Relaxed structures: P-4m2 InGaSb2(100) [zincblende (110)] on R-3c InF3(01-12)

4 cells of InGaSb2(100) on 4 of InF3(01-12), with [011] along [20-2-1]; the film is strained by +4.8% and −1.8% in the plane and −0.9% along its normal. The learned potential PET-MAD placed the film on the substrate, for up to three pairs of terminations. DFT then relaxed up to 6 Å on each side of the interface, with the rest of the substrate held and the rest of the film rigid, and the same atoms of each slab alone.

The interface (120 F, 20 Ga, 60 In and 40 Sb atoms), relaxed in r2SCAN+rVV10:
240
Lattice="5.0827 5.7461 0 -10.1654 11.4923 0 0 0 53.76" pbc="T T F"
F -3.433 5.462 6.811
F 1.65 5.462 6.811
F -8.516 11.208 6.811
F -3.433 11.208 6.811
F -1.533 3.515 7.983
F -6.616 9.261 7.983
F -1.533 9.261 7.983
F -6.616 15.007 7.983
F -0.817 6.422 8.072
F 4.266 6.422 8.072
F -5.899 12.168 8.072
F -0.817 12.168 8.072
In -2.54 5.303 8.535
In 2.543 5.303 8.535
In -7.622 11.05 8.535
In -2.54 11.05 8.535
In -0.031 2.406 8.783
In -5.114 8.152 8.783
In -0.031 8.152 8.783
In -5.114 13.898 8.783
F -3.377 7.158 9.191
F 1.706 7.158 9.191
F -8.46 12.904 9.191
F -3.377 12.904 9.191
F 0.923 4.131 9.262
F -4.16 9.877 9.262
F 0.923 9.878 9.262
F -4.16 15.624 9.262
F -1.833 5.039 10.502
F 3.249 5.039 10.502
F -6.916 10.785 10.502
F -1.833 10.785 10.502
F -0.889 2.148 10.627
F -5.972 7.894 10.627
F -0.889 7.894 10.627
F -5.972 13.64 10.627
F 1.653 2.967 11.865
F -4.21 5.84 11.861
F 0.872 5.84 11.861
F -3.43 8.713 11.865
F 1.653 8.713 11.865
F -9.293 11.586 11.861
F -4.211 11.586 11.861
F -3.43 14.459 11.865
In 0 1.875 12.466
In -2.541 4.748 12.466
In 2.541 4.749 12.466
In -5.083 7.622 12.466
In 0 7.622 12.466
In -7.624 10.495 12.466
In -2.541 10.495 12.466
In -5.083 13.368 12.466
F -0.868 3.668 13.066
F -1.673 6.541 13.066
F 3.409 6.541 13.066
F -5.951 9.414 13.066
F -0.868 9.414 13.066
F -6.756 12.287 13.066
F -1.673 12.287 13.066
F -5.951 15.16 13.066
F 0.805 1.563 14.358
F -3.347 4.436 14.358
F 1.736 4.436 14.358
F -4.277 7.309 14.358
F 0.806 7.309 14.358
F -8.43 10.182 14.358
F -3.347 10.182 14.358
F -4.277 13.055 14.358
F -1.673 2.33 15.651
F -0.868 5.204 15.651
F 4.215 5.204 15.651
F -6.756 8.077 15.651
F -1.673 8.077 15.651
F -5.951 10.95 15.651
F -0.868 10.95 15.651
F -6.756 13.823 15.651
In 0 1.25 16.251
In -2.541 4.123 16.251
In 2.541 4.123 16.251
In -5.083 6.996 16.251
In 0 6.996 16.251
In -7.624 9.87 16.251
In -2.541 9.87 16.251
In -5.083 12.743 16.251
F 0.868 3.043 16.85
F -3.409 5.916 16.85
F 1.673 5.916 16.85
F -4.215 8.789 16.85
F 0.868 8.789 16.85
F -8.492 11.662 16.85
F -3.409 11.662 16.85
F -4.215 14.535 16.85
F -0.805 0.938 18.143
F -1.736 3.811 18.143
F 3.347 3.811 18.143
F -5.888 6.684 18.143
F -0.806 6.684 18.143
F -6.819 9.557 18.143
F -1.736 9.557 18.143
F -5.888 12.43 18.143
F 0.868 4.579 19.435
F -3.409 7.452 19.435
F 1.673 7.452 19.435
F -4.215 10.325 19.435
F 0.868 10.325 19.435
F -8.492 13.198 19.435
F -3.409 13.198 19.435
F -4.215 16.071 19.435
In -2.537 3.492 20.041
In 2.543 3.499 19.997
In 0 6.368 20.016
In -7.626 9.241 20.031
In -2.534 9.245 19.99
In -5.091 12.117 20.038
In 0.011 0.621 20.069
In -5.071 6.372 20.055
F -0.852 2.426 20.595
F -1.678 5.292 20.633
F 3.413 5.282 20.605
F -5.956 8.161 20.619
F -6.781 11.041 20.603
F -1.643 11.021 20.638
F -5.979 13.899 20.646
F -0.883 8.149 20.652
F 1.713 3.259 21.865
F 0.71 6.027 21.921
F 1.766 8.9 21.931
F -3.218 9.072 21.904
F -3.344 14.593 21.91
F -4.274 6.259 21.978
F -9.418 11.841 22.012
F -4.453 11.812 21.978
F 3.397 6.821 23.181
F -6.091 9.69 23.232
F -0.879 3.842 23.268
F -5.883 15.58 23.315
F -1.806 6.976 23.356
F -6.862 12.618 23.366
F -0.496 10.075 23.458
F -1.445 12.716 23.617
In 2.574 3.051 23.711
In -2.204 8.998 23.695
In -0.175 5.692 23.762
In 2.425 8.514 23.876
In -5.202 11.439 23.898
In -2.668 14.339 23.852
In 0.069 0.181 24
In -4.638 6.16 24.033
F -3.187 10.779 24.14
F -3.039 4.811 24.243
F 0.54 7.593 24.203
F -4.038 8.186 24.29
F -4.448 13.392 24.313
F 0.893 2.121 24.393
F 1.647 4.824 24.376
F -8.389 10.435 24.491
F -6.897 14.252 25.699
F -0.692 5.512 25.791
F -1.763 9.012 25.766
F -2.548 13.905 25.987
Ga 4.701 6.168 26.621
Sb 2.751 8.047 26.695
Sb -4.929 10.896 26.709
Sb -3.94 6.422 26.856
Ga -3.097 8.929 27.127
Ga -1.788 4.832 27.196
Ga -3.888 13.289 27.215
Sb -5.963 15.106 27.312
In 0.949 7.754 28.88
Sb -9.086 12.155 28.936
In -6.661 10.655 28.957
In 2.063 3.268 29.123
Sb -0.071 5.159 29.18
Sb -1.435 9.322 29.166
In -0.4 11.902 29.161
Sb -2.491 13.768 29.356
Ga -0.337 0.461 31.243
Sb 2.627 7.978 31.197
Sb -4.984 10.867 31.246
Ga -1.593 4.754 31.324
Sb -3.69 6.501 31.3
Ga -2.911 9.051 31.341
Sb -6.271 15.155 31.276
Ga -4.183 13.399 31.365
In 2.194 3.371 33.495
Sb -0.105 5.083 33.492
In -5.43 6.244 33.495
In 0.924 7.681 33.495
Sb -1.376 9.392 33.492
In -6.7 10.554 33.495
Sb -9 12.265 33.492
Sb -2.647 13.702 33.492
Ga -0.332 0.454 35.695
Ga -1.603 4.764 35.695
Sb -3.692 6.542 35.696
Sb 2.661 7.978 35.696
Ga -2.874 9.073 35.695
Sb -4.963 10.851 35.696
Ga -4.144 13.383 35.695
Sb -6.234 15.161 35.696
In 2.194 3.371 37.9
Sb -0.105 5.083 37.897
In -5.43 6.244 37.9
In 0.924 7.681 37.9
Sb -1.376 9.392 37.897
In -6.7 10.554 37.9
Sb -9 12.265 37.897
Sb -2.647 13.702 37.897
Ga -0.332 0.454 40.1
Ga -1.603 4.764 40.1
Sb -3.692 6.542 40.101
Sb 2.661 7.978 40.101
Ga -2.874 9.073 40.1
Sb -4.963 10.851 40.101
Ga -4.144 13.383 40.1
Sb -6.234 15.161 40.101
In 2.194 3.371 42.304
Sb -0.105 5.083 42.301
In -5.43 6.244 42.304
In 0.924 7.681 42.304
Sb -1.376 9.392 42.301
In -6.7 10.554 42.304
Sb -9 12.265 42.301
Sb -2.647 13.702 42.301
Sb -3.644 6.524 44.512
Sb 2.709 7.96 44.512
Sb -4.914 10.833 44.512
Sb -6.185 15.143 44.512
Ga -0.28 0.435 44.553
Ga -1.551 4.745 44.553
Ga -2.822 9.055 44.553
Ga -4.092 13.364 44.553
In 1.758 3.237 46.146
In 0.487 7.546 46.146
In -7.137 10.419 46.146
In -0.784 11.856 46.146
Sb -0.28 4.985 46.898
Sb -1.551 9.294 46.898
Sb -9.175 12.167 46.898
Sb -2.822 13.604 46.898

The strained slab of P-4m2 InGaSb2(100) [zincblende (110)] alone (20 Ga, 20 In and 40 Sb atoms), relaxed in r2SCAN+rVV10:
80
Lattice="5.0827 5.7461 0 -10.1654 11.4923 0 0 0 33.6" pbc="T T F"
Sb -3.769 6.577 6.641
Sb 2.587 8.014 6.644
Sb -5.04 10.884 6.641
Sb -6.308 15.194 6.643
Ga -1.989 4.735 7.496
Ga 4.366 6.17 7.494
Ga -3.259 9.043 7.494
Ga -4.529 13.351 7.494
In 2.284 3.484 9.019
In -5.339 6.357 9.018
In 1.014 7.794 9.019
In -6.61 10.666 9.017
Sb -0.017 5.188 9.208
Sb -1.288 9.497 9.207
Sb -8.912 12.37 9.207
Sb -2.559 13.806 9.207
Sb -3.669 6.634 11.31
Sb 2.685 8.071 11.311
Sb -4.94 10.944 11.31
Sb -6.21 15.252 11.311
Ga -0.294 0.553 11.38
Ga -1.565 4.864 11.38
Ga -2.836 9.174 11.38
Ga -4.106 13.483 11.38
In 2.248 3.475 13.554
Sb -0.051 5.187 13.551
In -5.376 6.348 13.554
In 0.977 7.785 13.554
Sb -1.322 9.497 13.551
In -6.647 10.658 13.554
Sb -8.946 12.37 13.551
Sb -2.593 13.806 13.551
Ga -0.278 0.559 15.754
Ga -1.549 4.868 15.754
Sb -3.639 6.646 15.755
Sb 2.715 8.083 15.755
Ga -2.82 9.178 15.754
Sb -4.909 10.956 15.755
Ga -4.09 13.487 15.754
Sb -6.18 15.265 15.755
In 2.248 3.475 17.959
Sb -0.051 5.187 17.955
In -5.376 6.348 17.959
In 0.977 7.785 17.959
Sb -1.322 9.497 17.955
In -6.647 10.658 17.959
Sb -8.946 12.37 17.955
Sb -2.593 13.806 17.955
Ga -0.278 0.559 20.159
Ga -1.549 4.868 20.159
Sb -3.639 6.646 20.16
Sb 2.715 8.083 20.16
Ga -2.82 9.178 20.159
Sb -4.909 10.956 20.16
Ga -4.09 13.487 20.159
Sb -6.18 15.265 20.16
In 2.248 3.475 22.363
Sb -0.051 5.187 22.36
In -5.376 6.348 22.363
In 0.977 7.785 22.363
Sb -1.322 9.497 22.36
In -6.647 10.658 22.363
Sb -8.946 12.37 22.36
Sb -2.593 13.806 22.36
Ga -0.227 0.54 24.612
Ga -1.497 4.849 24.612
Sb -3.59 6.628 24.57
Sb 2.763 8.065 24.57
Ga -2.768 9.159 24.612
Sb -4.861 10.938 24.57
Ga -4.038 13.469 24.612
Sb -6.131 15.247 24.57
In 1.812 3.341 26.205
In 0.541 7.651 26.205
In -7.083 10.524 26.205
In -0.73 11.96 26.205
Sb -0.227 5.089 26.956
Sb -1.497 9.399 26.956
Sb -9.121 12.272 26.956
Sb -2.768 13.708 26.956

The interface (120 F, 20 Ga, 60 In and 40 Sb atoms), relaxed in r2SCAN+rVV10:
240
Lattice="5.0827 5.7461 0 -10.1654 11.4923 0 0 0 53.76" pbc="T T F"
F -3.433 5.462 6.784
F 1.65 5.462 6.784
F -8.516 11.208 6.784
F -3.433 11.208 6.784
F -1.533 3.515 7.955
F -0.817 6.422 8.044
F 4.266 6.422 8.044
F -6.616 9.261 7.955
F -1.533 9.261 7.955
F -5.899 12.168 8.044
F -0.817 12.168 8.044
F -6.616 15.007 7.955
In -2.54 5.303 8.508
In 2.543 5.303 8.508
In -7.622 11.05 8.508
In -2.54 11.05 8.508
In -0.031 2.406 8.756
In -5.114 8.152 8.756
In -0.031 8.152 8.756
In -5.114 13.898 8.756
F 0.923 4.131 9.234
F -3.377 7.158 9.163
F 1.706 7.158 9.163
F -4.16 9.877 9.234
F 0.923 9.878 9.234
F -8.46 12.904 9.163
F -3.377 12.904 9.163
F -4.16 15.624 9.234
F -1.833 5.039 10.475
F 3.249 5.039 10.475
F -6.916 10.785 10.475
F -1.833 10.785 10.475
F -0.889 2.148 10.599
F -5.972 7.894 10.599
F -0.889 7.894 10.599
F -5.972 13.64 10.599
F 1.653 2.967 11.838
F -4.21 5.84 11.834
F 0.872 5.84 11.834
F -3.43 8.713 11.838
F 1.653 8.713 11.838
F -9.293 11.586 11.834
F -4.211 11.586 11.834
F -3.43 14.459 11.838
In 0 1.875 12.439
In -2.541 4.748 12.439
In 2.541 4.749 12.439
In -5.083 7.622 12.439
In 0 7.622 12.439
In -7.624 10.495 12.439
In -2.541 10.495 12.439
In -5.083 13.368 12.439
F -0.868 3.668 13.038
F -1.673 6.541 13.038
F 3.409 6.541 13.038
F -5.951 9.414 13.038
F -0.868 9.414 13.038
F -6.756 12.287 13.038
F -1.673 12.287 13.038
F -5.951 15.16 13.038
F 0.805 1.563 14.331
F -3.347 4.436 14.331
F 1.736 4.436 14.331
F -4.277 7.309 14.331
F 0.806 7.309 14.331
F -8.43 10.182 14.331
F -3.347 10.182 14.331
F -4.277 13.055 14.331
F -1.673 2.33 15.623
F -0.868 5.204 15.623
F 4.215 5.204 15.623
F -6.756 8.077 15.623
F -1.673 8.077 15.623
F -5.951 10.95 15.623
F -0.868 10.95 15.623
F -6.756 13.823 15.623
In 0 1.25 16.223
In -2.541 4.123 16.223
In 2.541 4.123 16.223
In -5.083 6.996 16.223
In 0 6.996 16.223
In -7.624 9.87 16.223
In -2.541 9.87 16.223
In -5.083 12.743 16.223
F 0.868 3.043 16.823
F -3.409 5.916 16.823
F 1.673 5.916 16.823
F -4.215 8.789 16.823
F 0.868 8.789 16.823
F -8.492 11.662 16.823
F -3.409 11.662 16.823
F -4.215 14.535 16.823
F -0.805 0.938 18.115
F -1.736 3.811 18.115
F 3.347 3.811 18.115
F -5.888 6.684 18.115
F -0.806 6.684 18.115
F -6.819 9.557 18.115
F -1.736 9.557 18.115
F -5.888 12.43 18.115
F 0.868 4.579 19.408
F -3.409 7.452 19.408
F 1.673 7.452 19.408
F -4.215 10.325 19.408
F 0.868 10.325 19.408
F -8.492 13.198 19.408
F -3.409 13.198 19.408
F -4.215 16.071 19.408
In 0.001 0.624 20.022
In -2.552 3.486 20.013
In 2.547 3.495 19.972
In -5.077 6.366 20.028
In -0.002 6.359 20.02
In -7.614 9.244 19.956
In -2.532 9.248 19.961
In -5.061 12.122 20.034
F -0.874 2.423 20.571
F -1.713 5.284 20.584
F 3.39 5.299 20.574
F -0.913 8.125 20.616
F -5.96 8.153 20.643
F -6.716 11.034 20.584
F -1.686 11.037 20.568
F -5.96 13.911 20.612
F 1.633 8.703 21.841
F -3.406 8.977 21.795
F 1.784 3.206 21.868
F -4.098 12.129 21.886
F -3.127 14.931 21.896
F -4.494 5.965 21.992
F 0.533 5.965 22.001
F -9.443 11.966 21.96
F -1.157 3.653 23.138
F -1.946 6.66 23.228
F -0.862 9.538 23.239
F -5.424 10.331 23.23
F -5.832 15.677 23.154
F -1.839 12.76 23.319
F 3.408 6.741 23.494
F -6.277 12.882 23.52
In -2.636 8.571 23.647
In -7.014 9.099 23.584
In -7.453 14.556 23.695
In -0.371 5.421 23.827
In 2.193 8.365 23.803
F -4.497 7.798 24.038
In -0.143 11.478 23.952
In -9.979 11.601 23.959
In -4.375 12.095 23.956
F -8.013 10.884 24.122
F 1.598 4.761 24.244
F 0.999 2.051 24.34
F -3.824 14.131 24.257
F -3.453 4.518 24.364
F 0.419 7.336 24.438
F -3.061 10.46 24.425
F -6.324 9.226 25.543
F -2.301 7.923 25.668
F -7.01 14.503 25.728
F 2.412 7.925 25.86
In -1.002 11.433 26.588
Sb -0.525 4.534 26.655
Sb -9.673 11.476 26.84
Sb -3.569 12.624 26.843
In 1.511 2.591 27.044
In 0.81 6.966 27.022
In -7.698 9.488 27.142
Sb -1.471 8.738 27.368
Ga -2.029 4.209 28.931
Sb -4.28 5.764 28.882
Sb -5.622 9.939 29.044
Ga 4.243 5.399 29.119
Ga -3.447 8.27 29.133
Ga -4.838 12.474 29.127
Sb -6.799 14.376 29.132
Sb 2.392 7.362 29.229
Sb -0.624 4.406 31.233
In -0.834 11.255 31.205
Sb -3.226 12.863 31.244
In 1.626 2.633 31.299
In 0.437 6.993 31.252
Sb -1.899 8.649 31.289
In -7.252 9.711 31.307
Sb -9.493 11.485 31.292
Ga -2.132 4.003 33.47
Ga 4.221 5.439 33.47
Sb -4.222 5.781 33.471
Sb 2.132 7.217 33.471
Ga -3.403 8.312 33.47
Sb -5.492 10.09 33.471
Ga -4.673 12.622 33.47
Sb -6.763 14.4 33.471
In 1.665 2.61 35.675
Sb -0.634 4.322 35.672
In 0.394 6.92 35.675
Sb -1.905 8.632 35.672
In -7.23 9.793 35.675
In -0.876 11.229 35.675
Sb -9.529 11.505 35.672
Sb -3.176 12.941 35.672
Ga -2.132 4.003 37.875
Ga 4.221 5.439 37.875
Sb -4.222 5.781 37.876
Sb 2.132 7.217 37.876
Ga -3.403 8.312 37.875
Sb -5.492 10.09 37.876
Ga -4.673 12.622 37.875
Sb -6.763 14.4 37.876
In 1.665 2.61 40.08
Sb -0.634 4.322 40.077
In 0.394 6.92 40.08
Sb -1.905 8.632 40.077
In -7.23 9.793 40.08
In -0.876 11.229 40.08
Sb -9.529 11.505 40.077
Sb -3.176 12.941 40.077
Ga -2.132 4.003 42.28
Ga 4.221 5.439 42.28
Sb -4.222 5.781 42.281
Sb 2.132 7.217 42.281
Ga -3.403 8.312 42.28
Sb -5.492 10.09 42.281
Ga -4.673 12.622 42.28
Sb -6.763 14.4 42.281
Sb -0.579 4.326 44.433
Sb -1.85 8.635 44.433
Sb -9.474 11.508 44.433
Sb -3.12 12.945 44.433
In 1.738 2.62 44.585
In 0.467 6.93 44.585
In -7.157 9.803 44.585
In -0.804 11.24 44.585
Ga -2.55 3.877 46.128
Ga 3.804 5.314 46.128
Ga -3.82 8.187 46.128
Ga -5.091 12.497 46.128
Sb -4.331 5.71 46.972
Sb 2.022 7.146 46.972
Sb -5.602 10.019 46.972
Sb -6.873 14.329 46.972

The strained slab of P-4m2 InGaSb2(100) [zincblende (110)] alone (20 Ga, 20 In and 40 Sb atoms), relaxed in r2SCAN+rVV10:
80
Lattice="5.0827 5.7461 0 -10.1654 11.4923 0 0 0 33.6" pbc="T T F"
Sb -0.815 4.24 6.659
Sb -2.086 8.549 6.659
Sb -9.71 11.422 6.659
Sb -3.357 12.858 6.659
In 1.252 2.491 7.383
In -0.018 6.801 7.383
In -7.643 9.673 7.382
In -1.289 11.111 7.382
Ga -2.069 4.015 9
Ga 4.285 5.452 9.001
Sb -4.168 5.786 9.035
Sb 2.186 7.222 9.035
Ga -3.339 8.325 9
Sb -5.438 10.095 9.035
Ga -4.611 12.634 9.001
Sb -6.709 14.405 9.035
In 1.682 2.625 11.242
Sb -0.633 4.327 11.246
In 0.412 6.935 11.241
Sb -1.904 8.636 11.246
In -7.212 9.808 11.241
In -0.859 11.244 11.241
Sb -9.527 11.509 11.246
Sb -3.174 12.946 11.246
Ga -2.12 4.008 13.447
Ga 4.233 5.445 13.447
Sb -4.21 5.786 13.448
Sb 2.143 7.223 13.448
Ga -3.391 8.318 13.447
Sb -5.481 10.096 13.448
Ga -4.662 12.627 13.447
Sb -6.751 14.405 13.448
Sb -0.623 4.327 15.649
Sb -1.893 8.637 15.649
Sb -9.517 11.51 15.649
Sb -3.164 12.946 15.649
In 1.677 2.615 15.652
In 0.406 6.925 15.652
In -7.218 9.798 15.652
In -0.865 11.235 15.652
Ga -2.12 4.008 17.852
Ga 4.233 5.445 17.852
Sb -4.21 5.786 17.853
Sb 2.143 7.223 17.853
Ga -3.391 8.318 17.852
Sb -5.481 10.096 17.853
Ga -4.662 12.627 17.852
Sb -6.751 14.405 17.853
In 1.677 2.615 20.056
Sb -0.623 4.327 20.053
In 0.406 6.925 20.056
Sb -1.893 8.637 20.053
In -7.218 9.798 20.056
In -0.865 11.235 20.056
Sb -9.517 11.51 20.053
Sb -3.164 12.946 20.053
Ga -2.12 4.008 22.256
Ga 4.233 5.445 22.256
Sb -4.21 5.786 22.258
Sb 2.143 7.223 22.258
Ga -3.391 8.318 22.256
Sb -5.481 10.096 22.258
Ga -4.662 12.627 22.256
Sb -6.751 14.405 22.258
Sb -0.567 4.331 24.41
Sb -1.838 8.64 24.41
Sb -9.462 11.513 24.41
Sb -3.108 12.95 24.41
In 1.749 2.626 24.561
In 0.479 6.935 24.561
In -7.145 9.808 24.561
In -0.792 11.245 24.561
Ga -2.538 3.883 26.105
Ga 3.816 5.319 26.105
Ga -3.809 8.192 26.105
Ga -5.079 12.502 26.105
Sb -4.32 5.715 26.948
Sb 2.034 7.151 26.948
Sb -5.59 10.024 26.948
Sb -6.861 14.334 26.948
